Relaxed structures from a DFT study of Hf on C's site in SiC (P63mc); 4H polytype, hexagonal (h) C site, Hf relaxed off the site, like an interstitial beside a vacancy

They can include metastable forms, forms that only their symmetry keeps from distorting, and reference structures, such as a clean host or a free molecule. Many lattices were held, and may come from another functional.

A supercell with the defect (35 C, 1 Hf and 36 Si atoms, charge +2), relaxed in r2SCAN:
72
Lattice="9.228 0 0 4.614 7.9917 0 0 0 10.0714" pbc="T T T"
Si 4.614 2.65 0.019
C 4.615 7.752 1.728
C 6.115 5.315 1.849
C 1.531 2.617 1.884
C 4.615 2.641 1.904
C 7.699 2.618 1.884
C 3.114 5.314 1.85
C 9.229 5.291 1.908
C 7.695 7.967 1.888
C 10.763 7.967 1.888
Si 9.229 1.441 2.171
Si 7.601 4.473 2.414
Si 10.857 4.472 2.415
Si 3.091 1.741 2.539
Si 6.138 1.741 2.54
Si 4.615 4.412 2.521
Si 6.175 7.065 2.505
Si 9.229 7.089 2.53
Si 12.283 7.064 2.505
Hf 9.227 3.126 3.731
C 3.156 1.754 4.426
C 6.072 1.755 4.426
C 4.615 4.456 4.406
C 7.648 4.471 4.432
C 10.812 4.468 4.431
C 9.229 7.108 4.415
C 6.138 7.16 4.384
C 12.321 7.161 4.385
Si 9.229 0.217 4.923
Si 3.114 5.381 5.043
Si 6.116 5.382 5.043
Si 7.695 7.988 5.044
Si 10.763 7.988 5.044
Si 4.614 2.685 5.06
Si 9.229 5.413 5.112
Si 1.79 2.642 5.239
Si 7.439 2.641 5.239
C 3.08 0.006 6.925
C 6.15 0.007 6.925
C 9.229 0.079 6.863
C 4.614 2.684 6.941
C 6.153 5.352 6.914
C 12.304 5.353 6.915
C 1.584 2.689 7.042
C 7.646 2.689 7.041
C 9.229 5.336 6.955
Si 4.615 6.257 7.48
Si 1.549 0.888 7.566
Si 4.615 0.898 7.561
Si 7.681 0.888 7.566
Si 3.111 3.588 7.603
Si 6.118 3.588 7.602
Si 9.229 3.56 7.576
Si 7.684 6.231 7.566
Si 10.774 6.232 7.566
C 1.54 0.865 9.447
C 7.689 0.865 9.447
C 4.615 6.181 9.353
C 4.615 0.884 9.452
C 3.09 3.549 9.477
C 6.139 3.548 9.476
C 9.229 3.541 9.461
C 7.691 6.206 9.456
C 10.767 6.206 9.456
Si 1.544 2.65 10.042
Si 7.685 2.65 10.042
Si 3.091 5.325 10.031
Si 6.139 5.325 10.03
Si 4.615 7.918 9.955
Si 9.229 5.314 10.058
Si 7.698 7.982 10.069
Si 10.759 7.982 10.07

A supercell with the defect (127 C, 1 Hf and 128 Si atoms, charge +2), relaxed in r2SCAN:
256
Lattice="12.304 0 0 6.152 10.6556 0 0 0 20.1428" pbc="T T T"
C 6.152 10.409 1.717
C 1.531 2.622 1.881
C 4.613 2.65 1.884
C 10.771 2.622 1.88
C 7.69 2.65 1.884
C 3.122 5.33 1.857
C 6.151 5.313 1.877
C 9.181 5.331 1.857
C 12.303 5.292 1.909
C 4.606 7.949 1.868
C 7.697 7.95 1.868
C 10.767 7.969 1.886
C 13.84 7.969 1.887
C 9.231 10.634 1.876
C 12.304 10.641 1.887
C 15.376 10.634 1.875
Si 12.303 1.436 2.168
Si 10.67 4.482 2.423
Si 13.938 4.482 2.42
Si 3.101 1.742 2.528
Si 9.204 1.742 2.528
Si 6.153 1.762 2.521
Si 4.638 4.423 2.519
Si 7.667 4.424 2.518
Si 6.152 7.088 2.511
Si 9.224 7.101 2.519
Si 12.304 7.101 2.528
Si 15.385 7.101 2.518
Si 7.721 9.708 2.492
Si 16.888 9.707 2.489
Si 10.773 9.751 2.517
Si 13.836 9.751 2.517
Hf 12.308 3.117 3.74
C 3.192 1.755 4.422
C 6.155 1.775 4.413
C 9.117 1.756 4.421
C 4.629 4.451 4.412
C 7.68 4.451 4.412
C 10.724 4.461 4.443
C 13.885 4.465 4.441
C 6.155 7.129 4.404
C 9.217 7.123 4.412
C 12.305 7.123 4.417
C 15.395 7.123 4.411
C 7.681 9.825 4.378
C 10.775 9.761 4.41
C 13.837 9.76 4.41
C 16.93 9.828 4.377
Si 12.305 0.199 4.932
Si 6.153 0.001 5.045
Si 6.154 5.358 5.045
Si 7.674 8.038 5.032
Si 10.756 8.003 5.049
Si 13.853 8.003 5.049
Si 16.938 8.038 5.033
Si 9.248 10.643 5.041
Si 15.361 10.644 5.04
Si 4.669 2.677 5.056
Si 7.639 2.678 5.056
Si 3.123 5.357 5.067
Si 9.186 5.355 5.065
Si 12.303 5.422 5.12
Si 1.812 2.631 5.242
Si 10.499 2.63 5.238
C 3.079 0.016 6.925
C 6.153 0.012 6.926
C 9.227 0.016 6.925
C 12.305 0.087 6.873
C 4.625 2.686 6.939
C 7.681 2.686 6.939
C 6.153 5.353 6.928
C 9.217 5.354 6.942
C 15.392 5.354 6.943
C 7.687 8.03 6.914
C 10.765 8.004 6.929
C 13.844 8.003 6.929
C 16.923 8.03 6.914
C 1.588 2.695 7.044
C 10.718 2.695 7.042
C 12.304 5.346 6.961
Si 6.152 8.936 7.526
Si 1.546 0.895 7.59
Si 4.619 0.902 7.568
Si 7.685 0.903 7.568
Si 10.758 0.895 7.589
Si 3.119 3.591 7.623
Si 6.152 3.577 7.578
Si 9.185 3.591 7.622
Si 12.303 3.568 7.594
Si 10.752 6.239 7.585
Si 13.855 6.239 7.585
Si 4.625 6.253 7.566
Si 7.679 6.253 7.566
Si 9.228 8.898 7.564
Si 12.304 8.893 7.565
Si 15.379 8.898 7.563
C 6.15 8.908 9.429
C 9.229 8.891 9.45
C 15.376 8.891 9.45
C 1.538 0.895 9.467
C 4.613 0.9 9.455
C 7.688 0.9 9.455
C 10.762 0.895 9.467
C 3.092 3.574 9.49
C 6.15 3.568 9.462
C 9.209 3.574 9.489
C 12.302 3.562 9.469
C 4.616 6.237 9.452
C 7.685 6.237 9.452
C 10.761 6.225 9.464
C 13.843 6.225 9.464
C 12.302 8.888 9.452
Si 3.08 0.008 10.085
Si 6.151 0.009 10.081
Si 9.223 0.008 10.084
Si 12.303 0.012 10.088
Si 1.544 2.675 10.09
Si 4.622 2.674 10.096
Si 7.681 2.674 10.096
Si 10.758 2.675 10.09
Si 6.151 5.345 10.082
Si 9.219 5.349 10.095
Si 12.303 5.34 10.09
Si 15.388 5.349 10.095
Si 7.686 8.013 10.071
Si 10.765 8.004 10.082
Si 13.841 8.004 10.082
Si 16.921 8.013 10.071
C 3.079 0.004 11.965
C 6.152 0.004 11.964
C 9.225 0.004 11.965
C 12.304 0.005 11.966
C 1.54 2.669 11.969
C 4.618 2.666 11.973
C 7.686 2.666 11.973
C 10.764 2.669 11.968
C 6.152 5.334 11.963
C 9.226 5.337 11.971
C 12.304 5.333 11.968
C 15.382 5.337 11.971
C 7.688 8 11.956
C 10.767 7.997 11.963
C 13.841 7.997 11.963
C 16.92 8 11.956
Si 3.079 1.779 12.596
Si 6.153 1.776 12.601
Si 9.227 1.779 12.596
Si 12.305 1.781 12.594
Si 4.616 4.444 12.596
Si 7.689 4.444 12.595
Si 10.765 4.445 12.595
Si 13.844 4.445 12.595
Si 6.153 7.11 12.587
Si 9.228 7.111 12.59
Si 12.305 7.109 12.593
Si 15.381 7.111 12.59
Si 7.692 9.773 12.59
Si 10.769 9.771 12.594
Si 13.841 9.771 12.594
Si 16.918 9.773 12.59
C 3.079 1.772 14.486
C 6.154 1.771 14.49
C 9.229 1.772 14.486
C 12.306 1.773 14.484
C 4.616 4.437 14.486
C 7.692 4.437 14.486
C 10.768 4.437 14.485
C 13.844 4.437 14.485
C 6.154 7.101 14.478
C 9.233 7.101 14.48
C 12.306 7.101 14.485
C 15.379 7.101 14.48
C 7.694 9.764 14.48
C 10.77 9.764 14.485
C 13.842 9.764 14.485
C 16.918 9.764 14.48
Si 1.539 2.659 15.099
Si 4.616 2.659 15.104
Si 7.691 2.659 15.104
Si 10.767 2.659 15.099
Si 3.076 5.323 15.1
Si 6.153 5.323 15.098
Si 9.23 5.323 15.1
Si 12.305 5.323 15.101
Si 4.611 7.985 15.09
Si 7.695 7.985 15.09
Si 10.768 7.986 15.102
Si 13.842 7.986 15.102
Si 6.153 10.648 15.094
Si 9.231 10.649 15.099
Si 12.305 10.649 15.106
Si 15.379 10.649 15.099
C 1.538 2.65 16.989
C 10.766 2.65 16.989
C 4.615 2.651 16.993
C 7.69 2.651 16.993
C 3.073 5.313 16.992
C 6.152 5.313 16.986
C 9.231 5.313 16.992
C 12.304 5.314 16.994
C 4.606 7.972 16.973
C 7.698 7.972 16.973
C 10.768 7.978 16.994
C 13.84 7.977 16.994
C 6.152 10.635 16.984
C 9.232 10.64 16.988
C 12.304 10.642 16.995
C 15.376 10.64 16.988
Si 1.542 0.869 17.597
Si 4.615 0.873 17.616
Si 7.687 0.873 17.616
Si 10.761 0.869 17.597
Si 3.077 3.535 17.609
Si 6.151 3.537 17.615
Si 9.226 3.535 17.609
Si 12.303 3.535 17.605
Si 4.614 6.199 17.602
Si 7.688 6.199 17.602
Si 10.766 6.202 17.614
Si 13.84 6.201 17.614
Si 6.151 8.839 17.574
Si 9.228 8.863 17.61
Si 12.303 8.866 17.619
Si 15.378 8.863 17.61
C 6.15 8.802 19.449
C 1.536 0.855 19.496
C 4.613 0.869 19.514
C 7.687 0.869 19.514
C 10.764 0.855 19.496
C 3.075 3.527 19.513
C 6.15 3.531 19.515
C 9.225 3.528 19.512
C 12.302 3.527 19.513
C 4.614 6.189 19.498
C 7.685 6.189 19.498
C 10.764 6.193 19.52
C 13.839 6.193 19.52
C 9.227 8.855 19.511
C 12.302 8.86 19.519
C 15.377 8.855 19.511
Si 6.151 10.559 20.007
Si 1.539 2.636 20.098
Si 4.617 2.642 20.132
Si 7.685 2.642 20.132
Si 10.763 2.637 20.098
Si 3.087 5.31 20.102
Si 6.151 5.306 20.125
Si 9.215 5.311 20.102
Si 12.302 5.303 20.117
Si 4.609 7.958 20.113
Si 7.693 7.958 20.114
Si 10.767 7.974 20.134
Si 13.839 7.974 20.134
Si 9.233 10.632 20.123
Si 12.303 10.638 20.135
Si 15.372 10.632 20.123

A supercell with the defect (35 C, 1 Hf and 36 Si atoms, charge +2), relaxed in HSE06 with r2SCAN's correction to the forces for the k-mesh:
72
Lattice="9.2062 0 0 4.6031 7.9728 0 0 0 10.0483" pbc="T T T"
Si 4.6 2.637 0.02
C 4.603 7.722 1.721
C 3.109 5.297 1.844
C 6.098 5.297 1.844
C 1.523 2.605 1.884
C 4.603 2.628 1.9
C 7.684 2.605 1.885
C 9.207 5.268 1.908
C 7.677 7.942 1.884
C 10.736 7.942 1.884
Si 9.209 1.428 2.169
Si 7.581 4.459 2.408
Si 10.838 4.458 2.409
Si 3.085 1.733 2.536
Si 6.127 1.733 2.536
Si 4.606 4.397 2.516
Si 6.163 7.045 2.499
Si 12.255 7.045 2.5
Si 9.209 7.068 2.526
Hf 9.211 3.122 3.716
C 3.154 1.752 4.416
C 6.063 1.752 4.416
C 4.61 4.447 4.395
C 7.635 4.456 4.42
C 10.792 4.454 4.418
C 6.127 7.147 4.373
C 9.213 7.091 4.405
C 12.3 7.149 4.375
Si 9.21 0.226 4.905
Si 4.605 2.679 5.048
Si 3.109 5.368 5.03
Si 6.104 5.368 5.03
Si 7.679 7.968 5.033
Si 10.74 7.968 5.033
Si 9.21 5.396 5.099
Si 1.786 2.634 5.228
Si 7.426 2.633 5.227
C 9.208 0.079 6.841
C 3.073 0.002 6.91
C 6.135 0.003 6.91
C 4.604 2.673 6.925
C 6.14 5.335 6.897
C 9.208 5.319 6.94
C 12.274 5.336 6.898
C 1.581 2.68 7.028
C 7.628 2.68 7.027
Si 1.543 0.881 7.549
Si 4.601 0.89 7.544
Si 7.66 0.881 7.549
Si 4.602 6.239 7.457
Si 7.664 6.21 7.549
Si 10.745 6.21 7.549
Si 9.204 3.544 7.56
Si 3.102 3.574 7.587
Si 6.1 3.574 7.586
C 4.597 6.156 9.326
C 1.53 0.854 9.427
C 4.597 0.872 9.43
C 7.664 0.854 9.427
C 9.2 3.523 9.441
C 7.667 6.181 9.435
C 10.734 6.181 9.436
C 3.076 3.53 9.457
C 6.118 3.53 9.456
Si 4.6 7.891 9.929
Si 1.536 2.637 10.021
Si 7.664 2.637 10.021
Si 3.081 5.307 10.006
Si 6.119 5.307 10.006
Si 9.203 5.294 10.038
Si 7.676 7.956 10.046
Si 10.73 7.956 10.046

A supercell with the defect (35 C, 1 Hf and 36 Si atoms, charge +2), relaxed in PBEsol with r2SCAN's correction to the forces for the k-mesh:
72
Lattice="9.2371 0 0 4.6185 7.9995 0 0 0 10.0796" pbc="T T T"
Si 4.614 2.645 0.021
C 4.619 7.742 1.726
C 3.123 5.315 1.849
C 6.115 5.316 1.848
C 1.527 2.613 1.891
C 4.619 2.635 1.906
C 7.711 2.613 1.891
C 9.238 5.285 1.917
C 7.703 7.968 1.889
C 10.773 7.968 1.89
Si 9.24 1.434 2.167
Si 7.604 4.473 2.412
Si 10.876 4.473 2.413
Si 3.095 1.737 2.544
Si 6.148 1.737 2.544
Si 4.621 4.41 2.525
Si 6.185 7.069 2.511
Si 9.24 7.09 2.535
Si 12.296 7.068 2.512
Hf 9.242 3.146 3.718
C 3.165 1.755 4.429
C 6.085 1.757 4.428
C 4.625 4.462 4.409
C 7.66 4.469 4.434
C 10.831 4.468 4.432
C 9.245 7.114 4.419
C 6.146 7.174 4.39
C 12.344 7.175 4.391
Si 9.241 0.242 4.918
Si 3.12 5.388 5.046
Si 6.124 5.388 5.046
Si 7.704 7.993 5.05
Si 10.778 7.994 5.05
Si 4.621 2.689 5.065
Si 9.241 5.412 5.115
Si 1.79 2.645 5.243
Si 7.453 2.644 5.243
C 3.084 0.001 6.932
C 6.155 0.002 6.933
C 9.239 0.08 6.861
C 4.619 2.682 6.947
C 6.161 5.353 6.919
C 12.314 5.355 6.92
C 9.238 5.335 6.963
C 1.585 2.688 7.052
C 7.655 2.688 7.052
Si 4.617 6.262 7.476
Si 1.548 0.882 7.572
Si 4.617 0.893 7.568
Si 7.687 0.882 7.573
Si 3.113 3.587 7.609
Si 6.12 3.587 7.609
Si 9.236 3.555 7.584
Si 7.69 6.23 7.573
Si 10.781 6.231 7.573
C 4.612 6.175 9.352
C 1.535 0.856 9.457
C 4.612 0.874 9.46
C 7.689 0.856 9.457
C 3.086 3.541 9.487
C 6.137 3.541 9.486
C 9.23 3.534 9.472
C 7.693 6.201 9.466
C 10.769 6.201 9.466
Si 3.091 5.325 10.036
Si 6.139 5.325 10.036
Si 4.615 7.917 9.958
Si 1.54 2.645 10.053
Si 7.689 2.645 10.053
Si 9.234 5.31 10.071
Si 7.702 7.982 10.078
Si 10.765 7.982 10.079
